Relaxed structures from a DFT study of Pb on Si's site at the 30° Shockley partial in Si (Fd-3m)

They can include metastable forms and reference structures, such as a clean host or a free molecule. Learned potentials proposed many of the starting structures, and made any amorphous part.

The defect in the dipole's cell (PbSi575, charge -2), relaxed in r2SCAN:
576
Lattice="20.5541 -18.8822 0.9265 19.5229 18.8822 -0.7957 0 0 15.3992" pbc="T T T"
Si 11.996 9.004 -0.31
Si 27.564 9.825 -0.268
Si 16.494 5.886 -0.159
Si 25.375 6.675 -0.185
Si 25.358 9.023 -0.19
Si 14.231 9.804 -0.205
Si 14.258 12.172 -0.182
Si 16.546 3.531 -0.092
Si 23.218 3.533 -0.085
Si 23.165 5.884 -0.136
Si 18.719 6.666 -0.133
Si 18.703 9.022 -0.145
Si 20.926 9.805 -0.14
Si 20.938 12.162 -0.108
Si 16.503 12.948 -0.116
Si 23.157 12.95 -0.134
Si 23.195 15.305 -0.064
Si 16.588 15.307 -0.025
Si 18.82 16.106 -0.008
Si 12.38 -0.412 0.145
Si 14.552 0.387 0.071
Si 21.115 0.388 0.054
Si 12.425 -2.779 0.27
Si 25.724 -2.744 0.261
Si 28.084 -6.662 0.402
Si 10.287 -6.033 0.437
Si 10.286 -3.724 0.438
Si 30.318 -5.836 0.501
Si 30.319 -3.439 0.47
Si 8.048 -6.725 0.555
Si 5.879 -2.774 0.673
Si 32.599 -2.708 0.828
Si 5.953 -0.393 0.851
Si 3.789 0.409 0.943
Si 39.556 -0.407 1.071
Si 37.367 0.4 1.123
Si 4.065 2.764 1.165
Si 6.333 3.53 1.246
Si 32.822 -0.367 1.277
Si 6.378 5.894 1.322
Si 33.11 3.616 1.434
Si 33.13 5.953 1.48
Si 8.627 6.648 1.517
Si 30.901 2.877 1.643
Si 28.695 6.718 1.602
Si 28.686 9.056 1.628
Si 10.875 9.837 1.577
Si 9.188 -0.623 1.72
Si 10.949 2.692 1.678
Si 13.135 5.869 1.681
Si 26.495 5.91 1.732
Si 15.354 9.027 1.733
Si 24.249 9.803 1.744
Si 24.338 2.749 1.84
Si 13.175 3.51 1.762
Si 26.532 3.561 1.783
Si 19.836 5.88 1.8
Si 15.364 6.665 1.753
Si 22.053 6.665 1.79
Si 22.034 9.017 1.78
Si 17.587 9.806 1.779
Si 24.253 12.15 1.772
Si 17.606 12.165 1.811
Si 19.836 12.951 1.827
Si 28.823 -0.373 1.927
Si 24.468 0.395 1.929
Si 17.673 2.742 1.854
Si 19.889 3.526 1.856
Si 19.898 15.308 1.907
Si 22.12 16.107 1.888
Si 15.597 -0.404 2.042
Si 22.263 -0.399 1.97
Si 11.249 0.367 2.043
Si 17.8 0.391 2.001
Si 17.966 -16.112 2.097
Si 20.191 -15.317 2.08
Si 20.167 -3.536 2.118
Si 15.725 -2.756 2.131
Si 22.38 -2.751 2.124
Si 20.24 -12.96 2.153
Si 15.82 -12.155 2.205
Si 22.47 -12.177 2.17
Si 15.821 -9.807 2.232
Si 22.486 -9.818 2.2
Si 18.037 -9.026 2.196
Si 24.719 -9.04 2.247
Si 18.015 -6.674 2.185
Si 24.707 -6.678 2.223
Si 13.571 -5.906 2.247
Si 20.232 -5.89 2.174
Si 13.527 -3.553 2.196
Si 26.893 -3.525 2.212
Si 11.385 -9.062 2.348
Si 26.938 -5.887 2.299
Si 9.172 -2.883 2.33
Si 29.12 -2.701 2.313
Si 30.885 0.616 2.253
Si 29.199 -9.853 2.4
Si 11.375 -6.724 2.373
Si 31.446 -6.661 2.459
Si 6.942 -5.956 2.5
Si 6.965 -3.618 2.547
Si 33.695 -5.904 2.656
Si 33.742 -3.538 2.736
Si 7.257 0.365 2.7
Si 36.015 -2.773 2.816
Si 2.719 -0.406 2.862
Si 0.529 0.4 2.915
Si 36.288 -0.417 3.038
Si 34.123 0.386 3.13
Si 7.479 2.706 3.154
Si 34.196 2.767 3.306
Si 32.023 6.721 3.423
Si 9.75 3.433 3.536
Si 29.784 3.718 3.535
Si 9.752 5.823 3.474
Si 29.783 6.027 3.539
Si 11.989 9.027 3.529
Si 11.987 6.647 3.575
Si 14.227 9.814 3.645
Si 27.579 9.811 3.582
Si 14.316 2.726 3.723
Si 27.642 2.776 3.7
Si 16.49 5.881 3.692
Si 23.174 5.885 3.712
Si 18.716 6.663 3.718
Si 25.381 6.687 3.661
Si 18.704 9.019 3.704
Si 25.362 9.033 3.659
Si 20.928 9.805 3.709
Si 14.248 12.185 3.671
Si 20.945 12.162 3.739
Si 16.492 12.954 3.737
Si 23.167 12.95 3.714
Si 27.687 0.408 3.821
Si 21.016 2.743 3.789
Si 16.539 3.524 3.76
Si 23.223 3.532 3.762
Si 16.547 15.314 3.817
Si 23.224 15.307 3.781
Si 18.789 16.106 3.84
Si 18.948 -0.396 3.916
Si 25.516 -0.398 3.898
Si 21.151 0.392 3.891
Si 21.276 -16.114 3.998
Si 16.881 -15.312 4.044
Si 23.519 -15.32 4.024
Si 19.045 -2.75 4.029
Si 14.444 0.381 3.951
Si 16.916 -12.956 4.112
Si 23.576 -12.961 4.098
Si 19.136 -12.171 4.087
Si 19.145 -9.815 4.117
Si 21.369 -9.033 4.122
Si 21.349 -6.677 4.107
Si 16.903 -5.893 4.11
Si 23.575 -5.898 4.133
Si 16.841 -3.541 4.056
Si 23.517 -3.542 4.063
Si 12.419 -2.775 4.129
Si 25.737 -2.745 4.099
Si 12.23 -0.431 4.051
Si 25.819 -12.188 4.164
Si 12.506 -9.83 4.245
Si 25.844 -9.82 4.185
Si 14.711 -9.028 4.166
Si 14.693 -6.68 4.16
Si 28.089 -6.66 4.248
Si 28.084 -9.039 4.298
Si 10.244 -5.912 4.294
Si 30.328 -5.843 4.348
Si 10.227 -3.551 4.304
Si 30.34 -3.454 4.273
Si 8.046 -6.725 4.407
Si 5.924 -2.793 4.515
Si 6.134 -0.431 4.638
Si 32.625 -2.734 4.658
Si 3.927 0.392 4.747
Si 30.927 0.611 4.708
Si 32.979 -0.402 5.024
Si 39.492 -0.407 4.958
Si 37.298 0.397 5.023
Si 4.085 2.756 5.004
Si 6.348 3.519 5.079
Si 6.386 5.887 5.162
Si 33.127 3.615 5.251
Si 33.136 5.953 5.323
Si 30.927 2.864 5.365
Si 8.632 6.646 5.362
Si 10.874 9.838 5.428
Si 10.921 2.677 5.543
Si 13.126 5.857 5.523
Si 28.692 6.722 5.501
Si 28.686 9.059 5.503
Si 13.159 3.493 5.611
Si 26.525 3.564 5.616
Si 19.838 5.881 5.649
Si 26.489 5.912 5.58
Si 15.357 6.659 5.601
Si 22.055 6.664 5.637
Si 15.352 9.023 5.577
Si 22.034 9.016 5.63
Si 17.587 9.802 5.624
Si 24.248 9.8 5.596
Si 24.249 12.147 5.628
Si 28.973 -0.354 5.672
Si 17.678 2.743 5.701
Si 24.332 2.749 5.694
Si 19.893 3.528 5.705
Si 17.61 12.161 5.653
Si 19.84 12.95 5.671
Si 19.906 15.307 5.736
Si 22.13 16.107 5.72
Si 15.63 -0.404 5.849
Si 22.237 -0.4 5.844
Si 17.824 0.392 5.823
Si 24.432 0.396 5.816
Si 20.181 -15.317 5.936
Si 17.952 -16.115 5.955
Si 20.235 -12.96 6.006
Si 22.465 -12.173 6.023
Si 18.037 -9.025 6.047
Si 18.013 -6.674 6.038
Si 20.229 -5.892 6.026
Si 13.535 -3.556 6.047
Si 20.162 -3.538 5.962
Si 15.731 -2.756 5.977
Si 22.371 -2.753 5.96
Si 11.095 0.348 5.992
Si 15.823 -12.153 6.05
Si 15.821 -9.805 6.082
Si 22.487 -9.814 6.05
Si 24.721 -9.034 6.098
Si 24.713 -6.671 6.072
Si 13.577 -5.908 6.09
Si 26.947 -5.878 6.143
Si 26.909 -3.512 6.052
Si 29.149 -2.689 6.102
Si 29.2 -9.855 6.247
Si 11.385 -9.064 6.173
Si 11.379 -6.727 6.174
Si 31.441 -6.66 6.316
Si 9.146 -2.871 6.31
Si 6.936 -5.96 6.354
Si 6.947 -3.623 6.428
Si 33.687 -5.898 6.518
Si 33.727 -3.528 6.606
Si 35.994 -2.765 6.677
Si 2.779 -0.405 6.656
Si 0.587 0.4 6.721
Si 7.093 0.393 6.654
Si 36.15 -0.4 6.934
Si 9.145 -0.618 6.965
Si 33.94 0.422 7.039
Si 7.449 2.722 7.024
Si 34.154 2.785 7.162
Si 9.745 5.825 7.327
Si 32.025 6.721 7.268
Si 9.734 3.44 7.392
Si 29.844 3.543 7.372
Si 29.828 5.905 7.382
Si 11.988 6.631 7.419
Si 11.998 9.001 7.363
Si 27.564 9.824 7.433
Si 27.64 2.793 7.53
Si 16.494 5.887 7.54
Si 25.376 6.674 7.515
Si 25.359 9.022 7.511
Si 14.23 9.807 7.49
Si 14.255 12.177 7.516
Si 27.817 0.458 7.588
Si 14.327 2.732 7.569
Si 21.011 2.741 7.642
Si 16.546 3.531 7.608
Si 23.218 3.532 7.615
Si 23.166 5.884 7.564
Si 18.719 6.667 7.567
Si 18.703 9.023 7.554
Si 20.926 9.805 7.559
Si 20.938 12.162 7.591
Si 16.502 12.95 7.579
Si 23.157 12.95 7.566
Si 16.586 15.309 7.641
Si 23.195 15.305 7.635
Si 25.616 -0.391 7.712
Si 18.82 16.106 7.673
Si 21.29 -16.114 7.839
Si 12.381 -0.412 7.846
Si 18.911 -0.399 7.778
Si 14.553 0.387 7.771
Si 21.115 0.387 7.753
Si 16.858 -15.316 7.898
Si 23.53 -15.323 7.863
Si 23.581 -12.964 7.941
Si 19.129 -12.174 7.938
Si 16.841 -3.539 7.91
Si 23.501 -3.537 7.896
Si 19.048 -2.751 7.882
Si 25.714 -2.744 7.92
Si 16.906 -12.958 7.963
Si 25.825 -12.196 8.008
Si 19.144 -9.817 7.967
Si 25.845 -9.826 8.032
Si 14.706 -9.031 8.017
Si 21.368 -9.033 7.972
Si 14.684 -6.682 8.013
Si 21.353 -6.677 7.956
Si 16.895 -5.892 7.963
Si 23.579 -5.895 7.981
Si 12.425 -2.779 7.972
Si 12.491 -9.815 8.094
Si 28.084 -9.043 8.146
Si 28.084 -6.664 8.095
Si 10.288 -6.032 8.137
Si 10.286 -3.724 8.14
Si 30.321 -3.442 8.088
Si 30.317 -5.838 8.203
Si 8.048 -6.726 8.256
Si 5.879 -2.774 8.373
Si 32.595 -2.712 8.534
Si 5.953 -0.394 8.55
Si 3.788 0.408 8.641
Si 39.553 -0.408 8.764
Si 37.363 0.4 8.816
Si 4.064 2.762 8.864
Si 6.333 3.526 8.945
Si 32.817 -0.37 8.981
Si 6.376 5.89 9.02
Si 33.107 3.616 9.126
Si 33.129 5.954 9.175
Si 8.626 6.644 9.215
Si 30.901 2.872 9.347
Si 28.696 6.716 9.304
Si 28.686 9.055 9.329
Si 10.888 9.805 9.257
Si 9.188 -0.623 9.42
Si 10.949 2.693 9.377
Si 13.133 5.873 9.375
Si 26.498 5.901 9.429
Si 15.353 9.028 9.429
Si 24.249 9.801 9.444
Si 24.34 2.748 9.538
Si 13.173 3.513 9.459
Si 26.538 3.549 9.476
Si 19.836 5.88 9.5
Si 15.363 6.666 9.451
Si 22.053 6.665 9.49
Si 22.034 9.017 9.48
Si 17.586 9.808 9.477
Si 24.253 12.15 9.473
Si 17.606 12.168 9.508
Si 19.836 12.952 9.525
Si 28.791 -0.311 9.587
Si 24.468 0.395 9.626
Si 17.673 2.742 9.554
Si 19.89 3.526 9.557
Si 19.891 15.31 9.599
Si 22.115 16.107 9.584
Si 15.598 -0.403 9.742
Si 22.265 -0.4 9.669
Si 11.248 0.369 9.743
Si 17.801 0.391 9.701
Si 17.964 -16.113 9.793
Si 20.19 -15.318 9.778
Si 20.176 -3.536 9.815
Si 15.727 -2.755 9.833
Si 22.392 -2.752 9.816
Si 28.996 -2.627 9.8
Si 20.239 -12.961 9.851
Si 15.82 -12.155 9.904
Si 22.468 -12.179 9.869
Si 15.822 -9.807 9.931
Si 22.485 -9.82 9.898
Si 18.038 -9.025 9.895
Si 24.717 -9.044 9.946
Si 18.017 -6.673 9.884
Si 24.707 -6.681 9.922
Si 13.572 -5.905 9.947
Si 20.234 -5.89 9.874
Si 13.529 -3.553 9.898
Si 26.834 -3.53 9.876
Si 11.385 -9.063 10.048
Si 26.939 -5.894 9.993
Si 9.171 -2.882 10.031
Si 30.881 0.609 9.957
Si 29.199 -9.859 10.097
Si 11.375 -6.724 10.073
Si 31.463 -6.709 10.137
Si 6.941 -5.956 10.199
Si 6.963 -3.617 10.248
Si 33.699 -5.906 10.362
Si 33.795 -3.536 10.419
Si 7.257 0.365 10.4
Si 36.051 -2.775 10.494
Si 2.717 -0.407 10.56
Si 0.526 0.397 10.611
Si 36.293 -0.415 10.733
Si 34.135 0.411 10.815
Si 7.479 2.705 10.854
Si 34.202 2.785 10.999
Si 32.024 6.719 11.122
Si 9.75 3.433 11.235
Si 29.787 3.714 11.239
Si 9.752 5.823 11.174
Si 29.785 6.024 11.24
Si 11.992 9.02 11.228
Si 11.989 6.643 11.275
Si 14.229 9.81 11.344
Si 27.579 9.81 11.281
Si 14.314 2.731 11.423
Si 27.643 2.776 11.404
Si 16.489 5.882 11.391
Si 23.175 5.884 11.411
Si 18.715 6.664 11.418
Si 25.385 6.679 11.361
Si 18.702 9.021 11.403
Si 25.364 9.028 11.358
Si 20.926 9.807 11.408
Si 14.255 12.179 11.371
Si 20.944 12.164 11.439
Si 16.497 12.954 11.437
Si 23.166 12.951 11.413
Si 27.685 0.409 11.528
Si 21.019 2.742 11.489
Si 16.539 3.524 11.46
Si 23.226 3.531 11.463
Si 16.555 15.315 11.517
Si 23.217 15.308 11.48
Si 18.794 16.105 11.539
Si 18.952 -0.397 11.617
Si 25.514 -0.393 11.599
Si 21.155 0.39 11.593
Si 21.272 -16.118 11.696
Si 16.887 -15.305 11.742
Si 23.514 -15.327 11.722
Si 19.055 -2.75 11.729
Si 14.443 0.384 11.651
Si 16.919 -12.951 11.811
Si 23.569 -12.971 11.797
Si 19.138 -12.168 11.786
Si 19.147 -9.813 11.817
Si 21.371 -9.032 11.822
Si 21.352 -6.676 11.807
Si 16.904 -5.892 11.81
Si 23.578 -5.896 11.833
Si 16.848 -3.541 11.757
Si 23.522 -3.54 11.764
Si 12.419 -2.774 11.828
Si 25.74 -2.739 11.8
Si 12.23 -0.43 11.751
Si 25.81 -12.204 11.863
Si 12.507 -9.832 11.944
Si 25.828 -9.843 11.884
Si 14.712 -9.028 11.866
Si 14.694 -6.68 11.86
Si 28.061 -6.708 11.949
Pb 30.361 -3.435 11.924
Si 28.063 -9.074 11.997
Si 10.244 -5.912 11.994
Si 10.227 -3.551 12.003
Si 8.046 -6.725 12.107
Si 30.328 -6.054 12.054
Si 5.919 -2.792 12.215
Si 6.132 -0.43 12.338
Si 32.849 -2.667 12.389
Si 3.925 0.391 12.446
Si 30.932 0.593 12.416
Si 39.493 -0.408 12.657
Si 33.027 -0.345 12.735
Si 37.301 0.397 12.721
Si 4.083 2.755 12.704
Si 6.347 3.516 12.78
Si 6.384 5.883 12.863
Si 33.129 3.613 12.952
Si 33.136 5.951 13.023
Si 30.928 2.853 13.067
Si 8.63 6.641 13.063
Si 10.882 9.806 13.145
Si 10.921 2.678 13.243
Si 13.124 5.863 13.229
Si 28.692 6.722 13.201
Si 28.686 9.059 13.203
Si 13.158 3.497 13.313
Si 26.53 3.556 13.328
Si 19.838 5.881 13.347
Si 26.492 5.906 13.284
Si 15.357 6.658 13.301
Si 22.055 6.664 13.335
Si 15.352 9.021 13.279
Si 22.033 9.016 13.328
Si 17.586 9.803 13.326
Si 24.248 9.799 13.294
Si 24.248 12.147 13.327
Si 28.959 -0.328 13.407
Si 17.678 2.744 13.4
Si 24.335 2.748 13.396
Si 19.893 3.527 13.404
Si 17.611 12.162 13.356
Si 19.841 12.951 13.373
Si 19.9 15.308 13.444
Si 22.126 16.107 13.424
Si 15.63 -0.404 13.548
Si 22.241 -0.401 13.547
Si 17.825 0.392 13.523
Si 24.436 0.396 13.523
Si 20.181 -15.318 13.636
Si 17.953 -16.114 13.654
Si 20.235 -12.96 13.706
Si 22.465 -12.174 13.723
Si 18.038 -9.025 13.747
Si 18.015 -6.673 13.737
Si 20.231 -5.891 13.726
Si 13.536 -3.556 13.745
Si 20.171 -3.537 13.666
Si 15.733 -2.756 13.675
Si 22.385 -2.753 13.67
Si 11.095 0.349 13.692
Si 15.824 -12.154 13.75
Si 15.822 -9.805 13.781
Si 22.486 -9.814 13.751
Si 24.72 -9.035 13.798
Si 24.715 -6.67 13.773
Si 13.577 -5.908 13.789
Si 26.95 -5.879 13.847
Si 26.878 -3.509 13.78
Si 11.386 -9.065 13.873
Si 11.379 -6.729 13.874
Si 29.197 -9.862 13.951
Si 31.455 -6.707 14.041
Si 9.144 -2.87 14.008
Si 29.054 -2.618 13.982
Si 6.935 -5.959 14.054
Si 6.944 -3.622 14.126
Si 33.694 -5.907 14.217
Si 33.789 -3.537 14.343
Si 36.034 -2.768 14.401
Si 2.779 -0.405 14.358
Si 0.586 0.399 14.422
Si 7.092 0.393 14.354
Si 36.163 -0.398 14.639
Si 9.144 -0.618 14.664
Si 7.449 2.722 14.725
Si 33.965 0.448 14.755
Si 34.165 2.804 14.87
Si 9.744 5.825 15.03
Si 32.026 6.719 14.969
Si 9.734 3.439 15.093
Si 29.843 3.544 15.07
Si 29.828 5.906 15.08
Si 11.987 6.632 15.132
Si 27.826 0.454 15.334
Si 14.327 2.732 15.269
Si 21.011 2.741 15.341
Si 27.642 2.792 15.254
Si 25.623 -0.392 15.421
Si 21.289 -16.115 15.54
Si 18.911 -0.399 15.477
Si 16.868 -15.308 15.599
Si 23.529 -15.323 15.563
Si 23.581 -12.964 15.642
Si 19.132 -12.17 15.639
Si 16.84 -3.54 15.608
Si 23.507 -3.535 15.62
Si 19.047 -2.751 15.581
Si 16.911 -12.953 15.664
Si 25.824 -12.195 15.708
Si 19.146 -9.814 15.667
Si 25.845 -9.825 15.732
Si 14.706 -9.032 15.717
Si 21.369 -9.031 15.673
Si 14.683 -6.683 15.712
Si 21.354 -6.675 15.656
Si 16.894 -5.892 15.661
Si 23.579 -5.892 15.683
Si 12.492 -9.817 15.794
Si 28.083 -9.042 15.848
